Relaxed surfaces of CoSc2Mg3 (P4/mmm)

Miller indices refer to the conventional cell with roughly a = 3.2 Å, c = 11.9 Å. A slab's termination, or an adsorbate's site, needn't be the most stable one. Unless it was free, the lattice is the bulk crystal's, which may come from another functional.

A (001) slab (2 Co, 6 Mg and 4 Sc atoms, net moment 0.1 μB), relaxed in r2SCAN with the first 7 atoms held:
12
Lattice="3.2374 0 0 0 3.2374 0 0 0 36.3021" pbc="T T F"
Sc 1.619 1.619 11.819
Co 0 0 13.318
Sc 1.619 1.619 14.816
Mg 0 0 17.117
Mg 1.619 1.619 19.185
Mg 0 0 21.253
Sc 1.619 1.619 23.554
Mg 1.619 1.619 7.532
Mg 0 0 9.559
Co 0 0 25.054
Sc 1.619 1.619 26.551
Mg 0 0 28.794

A (001) slab (2 Co, 6 Mg and 4 Sc atoms), relaxed in r2SCAN with the first 7 atoms held:
12
Lattice="3.2374 0 0 0 3.2374 0 0 0 36.0688" pbc="T T F"
Mg 0 0 11.586
Sc 1.619 1.619 13.887
Co 0 0 15.386
Sc 1.619 1.619 16.884
Mg 0 0 19.185
Mg 1.619 1.619 21.253
Mg 0 0 23.321
Mg 0 0 7.437
Mg 1.619 1.619 9.52
Sc 1.619 1.619 25.628
Co 0 0 27.17
Sc 1.619 1.619 28.596

A (103) slab (10 Co, 30 Mg and 20 Sc atoms), relaxed in r2SCAN with the first 12 atoms held:
60
Lattice="3.2374 0 0 0 30.4657 0 0 0 25.4598" pbc="T T F"
Sc 1.619 2.186 12.438
Sc 1.619 17.419 12.438
Co 0 0 12.73
Mg 0 4.991 12.658
Mg 1.619 7.616 12.73
Co 0 15.233 12.73
Mg 0 20.224 12.658
Mg 1.619 22.849 12.73
Mg 0 10.242 12.801
Mg 0 25.475 12.801
Sc 1.619 13.047 13.022
Sc 1.619 28.279 13.022
Sc 1.619 5.924 7.338
Sc 1.619 21.156 7.338
Mg 0 8.874 7.464
Mg 0 24.107 7.464
Mg 1.619 11.677 7.594
Mg 1.619 26.909 7.594
Mg 0 14.41 7.716
Mg 0 29.643 7.716
Sc 1.619 2.163 7.966
Sc 1.619 17.395 7.966
Co 0 4.203 8.222
Co 0 19.436 8.222
Mg 0 6.968 9.987
Mg 0 22.201 9.987
Sc 1.619 4.245 10.14
Mg 1.619 9.633 10.144
Sc 1.619 19.478 10.14
Mg 1.619 24.866 10.144
Co 0 2.044 10.247
Mg 0 12.311 10.239
Co 0 17.277 10.247
Mg 0 27.544 10.239
Sc 1.619 15.147 10.46
Sc 1.619 30.38 10.46
Sc 1.619 0.086 15
Sc 1.619 15.318 15
Mg 0 2.921 15.221
Co 0 13.189 15.212
Mg 0 18.154 15.221
Co 0 28.422 15.212
Mg 1.619 5.599 15.315
Sc 1.619 10.988 15.32
Mg 1.619 20.832 15.315
Sc 1.619 26.221 15.32
Mg 0 8.264 15.473
Mg 0 23.497 15.473
Co 0 11.03 17.238
Co 0 26.263 17.238
Sc 1.619 13.07 17.493
Sc 1.619 28.303 17.493
Mg 0 0.823 17.744
Mg 0 16.055 17.744
Mg 1.619 3.556 17.866
Mg 1.619 18.789 17.866
Mg 0 6.359 17.996
Mg 0 21.592 17.996
Sc 1.619 9.309 18.121
Sc 1.619 24.542 18.121
